Relaxed structures: Pm-3m ScPt3(100) on Fm-3m RbCl(100)

5 cells of ScPt3(100) on 4 of RbCl(100), with [02-1] along [011]; the film is strained by +4.3% and +4.3% in the plane and −4.3% along its normal. The learned potential PET-MAD placed the film on the substrate, for up to three pairs of terminations. DFT then relaxed up to 6 Å on each side of the interface, with the rest of the substrate held and the rest of the film rigid, and the same atoms of each slab alone.

The interface (24 Cl, 45 Pt, 24 Rb and 15 Sc atoms), relaxed in r2SCAN+rVV10:
108
Lattice="9.268 0 0 0 9.268 0 0 0 43.2" pbc="T T F"
Cl 4.629 0.005 7.311
Cl 9.263 0.005 7.311
Rb 2.314 2.321 7.314
Rb 6.948 2.321 7.314
Cl 4.629 4.639 7.311
Cl 9.263 4.639 7.311
Rb 2.314 6.955 7.314
Rb 6.948 6.955 7.314
Rb 0.008 0.008 10.571
Rb 4.642 0.008 10.571
Cl 2.32 2.325 10.562
Cl 6.954 2.325 10.562
Rb 0.008 4.642 10.571
Rb 4.642 4.642 10.571
Cl 2.32 6.959 10.562
Cl 6.954 6.959 10.562
Cl 0 0 13.856
Cl 4.634 0 13.856
Rb 2.317 2.317 13.856
Rb 6.951 2.317 13.856
Cl 0 4.634 13.856
Cl 4.634 4.634 13.856
Rb 2.317 6.951 13.856
Rb 6.951 6.951 13.856
Rb 0 0 17.133
Rb 4.634 0 17.133
Cl 2.317 2.317 17.133
Cl 6.951 2.317 17.133
Rb 0 4.634 17.133
Rb 4.634 4.634 17.133
Cl 2.317 6.951 17.133
Cl 6.951 6.951 17.133
Cl 0.01 0.006 20.379
Rb 2.322 2.339 20.41
Rb 6.92 2.272 20.443
Cl 4.668 4.639 20.399
Cl 9.211 4.601 20.4
Rb 2.289 6.902 20.394
Rb 6.958 6.969 20.446
Cl 4.601 9.236 20.378
Rb 4.695 4.628 23.64
Rb 9.164 4.59 23.642
Rb 4.473 9.21 23.598
Rb 0.115 9.265 23.599
Cl 2.376 2.401 23.723
Cl 2.222 6.813 23.661
Cl 6.811 2.155 23.856
Cl 7.039 7.053 23.904
Pt 5.915 1.759 26.479
Pt 3.088 2.7 26.484
Pt 1.359 6.418 26.506
Pt 7.817 7.371 26.458
Pt 8.743 0.876 26.616
Pt 0.371 3.604 26.628
Pt 6.862 4.562 26.594
Pt 4.077 5.523 26.628
Pt 4.971 8.25 26.617
Pt 2.223 9.19 26.579
Sc 1.335 1.768 28.338
Sc 4.982 3.596 28.279
Sc 8.732 5.529 28.282
Sc 3.116 7.353 28.343
Sc 6.858 9.194 28.296
Pt 4.116 0.9 28.362
Pt 7.763 2.704 28.387
Pt 2.228 4.555 28.384
Pt 5.959 6.421 28.383
Pt 0.324 8.226 28.364
Pt 8.715 0.85 30.236
Pt 5.938 1.78 30.248
Pt 3.154 2.711 30.246
Pt 0.364 3.639 30.241
Pt 6.858 4.561 30.238
Pt 4.087 5.485 30.24
Pt 1.295 6.408 30.245
Pt 7.779 7.343 30.249
Pt 5.001 8.274 30.234
Pt 2.224 9.195 30.225
Pt 4.08 0.854 32.111
Sc 1.296 1.78 32.1
Pt 7.787 2.708 32.111
Sc 5.003 3.634 32.1
Pt 2.227 4.561 32.111
Sc 8.71 5.487 32.1
Pt 5.934 6.415 32.111
Sc 3.149 7.341 32.1
Pt 0.373 8.269 32.111
Sc 6.856 9.195 32.1
Pt 8.712 0.855 34.033
Pt 5.934 1.784 34.033
Pt 3.151 2.709 34.033
Pt 0.373 3.638 34.033
Pt 6.859 4.562 34.033
Pt 4.08 5.491 34.033
Pt 1.298 6.416 34.033
Pt 7.788 7.345 34.033
Pt 5.005 8.27 34.033
Pt 2.227 9.198 34.033
Pt 4.079 0.856 35.856
Sc 1.297 1.781 35.892
Pt 7.787 2.71 35.856
Sc 5.004 3.635 35.892
Pt 2.226 4.563 35.856
Sc 8.711 5.488 35.892
Pt 5.933 6.417 35.856
Sc 3.15 7.342 35.892
Pt 0.372 8.271 35.856
Sc 6.858 9.196 35.892

The strained slab of Pm-3m ScPt3(100) alone (45 Pt and 15 Sc atoms), relaxed in r2SCAN+rVV10:
60
Lattice="9.268 0 0 0 9.268 0 0 0 22.4" pbc="T T F"
Pt 8.713 0.853 6.537
Pt 5.933 1.78 6.537
Pt 3.152 2.707 6.537
Pt 0.372 3.634 6.537
Pt 6.859 4.561 6.537
Pt 4.079 5.487 6.537
Pt 1.298 6.414 6.537
Pt 7.786 7.341 6.537
Pt 5.006 8.268 6.537
Pt 2.225 9.195 6.537
Pt 4.079 0.854 8.338
Sc 1.298 1.78 8.268
Pt 7.786 2.707 8.338
Sc 5.005 3.634 8.268
Pt 2.225 4.561 8.338
Sc 8.712 5.488 8.268
Pt 5.932 6.414 8.339
Sc 3.151 7.341 8.268
Pt 0.371 8.268 8.338
Sc 6.859 9.195 8.268
Pt 8.712 0.853 10.207
Pt 5.932 1.781 10.207
Pt 3.151 2.707 10.207
Pt 0.372 3.634 10.207
Pt 6.858 4.56 10.207
Pt 4.079 5.488 10.207
Pt 1.298 6.414 10.207
Pt 7.786 7.342 10.207
Pt 5.005 8.267 10.207
Pt 2.225 9.195 10.207
Pt 4.08 0.854 12.081
Sc 1.296 1.78 12.07
Pt 7.787 2.707 12.081
Sc 5.003 3.633 12.07
Pt 2.226 4.561 12.081
Sc 8.71 5.487 12.07
Pt 5.934 6.414 12.081
Sc 3.149 7.34 12.07
Pt 0.373 8.268 12.081
Sc 6.856 9.194 12.07
Pt 8.712 0.855 14.004
Pt 5.934 1.783 14.003
Pt 3.151 2.708 14.004
Pt 0.373 3.637 14.003
Pt 6.859 4.562 14.004
Pt 4.08 5.49 14.003
Pt 1.298 6.415 14.004
Pt 7.787 7.344 14.003
Pt 5.005 8.269 14.004
Pt 2.227 9.198 14.003
Pt 4.079 0.856 15.826
Pt 7.787 2.709 15.826
Pt 2.226 4.563 15.826
Pt 5.933 6.416 15.826
Pt 0.372 8.27 15.826
Sc 1.297 1.781 15.862
Sc 5.004 3.634 15.862
Sc 8.711 5.488 15.862
Sc 3.15 7.341 15.862
Sc 6.857 9.195 15.862

The interface (24 Cl, 45 Pt, 24 Rb and 15 Sc atoms), relaxed in r2SCAN+rVV10:
108
Lattice="9.268 0 0 0 9.268 0 0 0 43.2" pbc="T T F"
Cl 4.629 0.005 7.288
Cl 9.263 0.005 7.288
Rb 2.314 2.321 7.29
Rb 6.948 2.321 7.29
Cl 4.629 4.639 7.288
Cl 9.263 4.639 7.288
Rb 2.314 6.955 7.29
Rb 6.948 6.955 7.29
Rb 0.008 0.008 10.548
Rb 4.642 0.008 10.548
Cl 2.32 2.325 10.538
Cl 6.954 2.325 10.538
Rb 0.008 4.642 10.548
Rb 4.642 4.642 10.548
Cl 2.32 6.959 10.538
Cl 6.954 6.959 10.538
Cl 0 0 13.833
Cl 4.634 0 13.833
Rb 2.317 2.317 13.833
Rb 6.951 2.317 13.833
Cl 0 4.634 13.833
Cl 4.634 4.634 13.833
Rb 2.317 6.951 13.833
Rb 6.951 6.951 13.833
Rb 0 0 17.109
Rb 4.634 0 17.109
Cl 2.317 2.317 17.109
Cl 6.951 2.317 17.109
Rb 0 4.634 17.109
Rb 4.634 4.634 17.109
Cl 2.317 6.951 17.109
Cl 6.951 6.951 17.109
Cl 0.046 0.012 20.337
Rb 6.929 2.294 20.34
Cl 0.009 4.588 20.327
Cl 4.628 4.654 20.329
Rb 2.348 2.332 20.427
Rb 2.277 6.908 20.427
Rb 6.987 6.943 20.378
Cl 4.589 9.219 20.357
Cl 6.914 2.224 23.504
Rb 9.211 4.45 23.59
Rb 4.711 4.779 23.561
Cl 7.05 6.921 23.601
Rb 0.017 9.267 23.553
Rb 4.618 9.25 23.557
Cl 2.542 2.493 23.885
Cl 2.055 6.852 23.89
Sc 3.026 3.05 26.573
Sc 1.32 6.85 26.568
Pt 5.813 2.189 26.694
Pt 7.756 7.856 26.679
Pt 2.156 0.325 26.763
Sc 8.604 1.322 26.813
Pt 0.252 4.077 26.807
Sc 6.807 5.022 26.785
Pt 4.091 5.903 26.771
Sc 4.948 8.687 26.886
Pt 3.996 1.324 28.542
Pt 1.25 2.217 28.524
Pt 4.921 4.032 28.524
Pt 2.173 4.984 28.479
Pt 8.674 5.978 28.518
Pt 3.049 7.74 28.538
Pt 0.305 8.679 28.528
Pt 6.8 0.371 28.572
Pt 7.671 3.144 28.562
Pt 5.915 6.849 28.563
Pt 2.157 0.359 30.433
Sc 3.077 3.157 30.45
Pt 0.307 4.073 30.424
Pt 4.012 5.917 30.431
Sc 1.234 6.835 30.449
Sc 8.662 1.288 30.454
Pt 5.857 2.215 30.457
Sc 6.794 4.995 30.451
Pt 7.727 7.777 30.458
Sc 4.923 8.704 30.457
Pt 6.792 0.361 32.314
Pt 4.011 1.29 32.315
Pt 1.231 2.215 32.314
Pt 7.718 3.144 32.315
Pt 4.939 4.068 32.314
Pt 2.157 4.997 32.315
Pt 8.646 5.922 32.314
Pt 5.864 6.851 32.315
Pt 3.085 7.775 32.314
Pt 0.303 8.704 32.315
Pt 2.157 0.359 34.188
Pt 5.864 2.213 34.188
Pt 0.304 4.066 34.188
Pt 4.011 5.92 34.188
Pt 7.718 7.774 34.188
Sc 8.65 1.29 34.257
Sc 3.09 3.144 34.257
Sc 6.797 4.997 34.257
Sc 1.236 6.851 34.257
Sc 4.943 8.705 34.257
Pt 6.797 0.36 35.989
Pt 4.013 1.288 35.989
Pt 1.236 2.214 35.989
Pt 7.72 3.141 35.989
Pt 4.943 4.067 35.989
Pt 2.159 4.995 35.989
Pt 8.65 5.921 35.989
Pt 5.866 6.849 35.989
Pt 3.089 7.775 35.989
Pt 0.306 8.702 35.989

The strained slab of Pm-3m ScPt3(100) alone (45 Pt and 15 Sc atoms), relaxed in r2SCAN+rVV10:
60
Lattice="9.268 0 0 0 9.268 0 0 0 22.4" pbc="T T F"
Pt 2.163 0.369 6.618
Sc 8.646 1.295 6.593
Pt 5.872 2.222 6.618
Sc 3.087 3.148 6.594
Pt 0.309 4.076 6.618
Sc 6.795 5 6.594
Pt 4.015 5.93 6.618
Sc 1.235 6.854 6.594
Pt 7.723 7.784 6.618
Sc 4.941 8.708 6.594
Pt 6.795 0.368 8.406
Pt 4.016 1.296 8.405
Pt 1.235 2.222 8.405
Pt 7.723 3.15 8.407
Pt 4.942 4.075 8.405
Pt 2.162 5.003 8.406
Pt 8.649 5.929 8.406
Pt 5.869 6.856 8.406
Pt 3.089 7.783 8.406
Pt 0.309 8.71 8.405
Pt 2.162 0.368 10.309
Sc 8.649 1.295 10.321
Pt 5.869 2.222 10.309
Sc 3.088 3.149 10.321
Pt 0.309 4.075 10.309
Sc 6.795 5.003 10.321
Pt 4.016 5.929 10.309
Sc 1.235 6.856 10.321
Pt 7.723 7.783 10.309
Sc 4.942 8.71 10.321
Pt 6.796 0.367 12.184
Pt 4.014 1.296 12.185
Pt 1.235 2.221 12.184
Pt 7.722 3.15 12.185
Pt 4.942 4.075 12.184
Pt 2.161 5.004 12.185
Pt 8.649 5.928 12.184
Pt 5.868 6.857 12.185
Pt 3.089 7.782 12.184
Pt 0.307 8.711 12.185
Pt 2.161 0.366 14.058
Sc 8.654 1.297 14.127
Pt 5.868 2.219 14.058
Sc 3.093 3.15 14.127
Pt 0.307 4.073 14.058
Sc 6.801 5.004 14.127
Pt 4.015 5.926 14.058
Sc 1.24 6.858 14.127
Pt 7.722 7.78 14.058
Sc 4.947 8.711 14.127
Pt 6.8 0.367 15.859
Pt 4.016 1.294 15.859
Pt 1.24 2.22 15.859
Pt 7.724 3.148 15.859
Pt 4.947 4.074 15.859
Pt 2.163 5.002 15.859
Pt 8.654 5.928 15.859
Pt 5.87 6.855 15.859
Pt 3.093 7.781 15.859
Pt 0.309 8.709 15.859
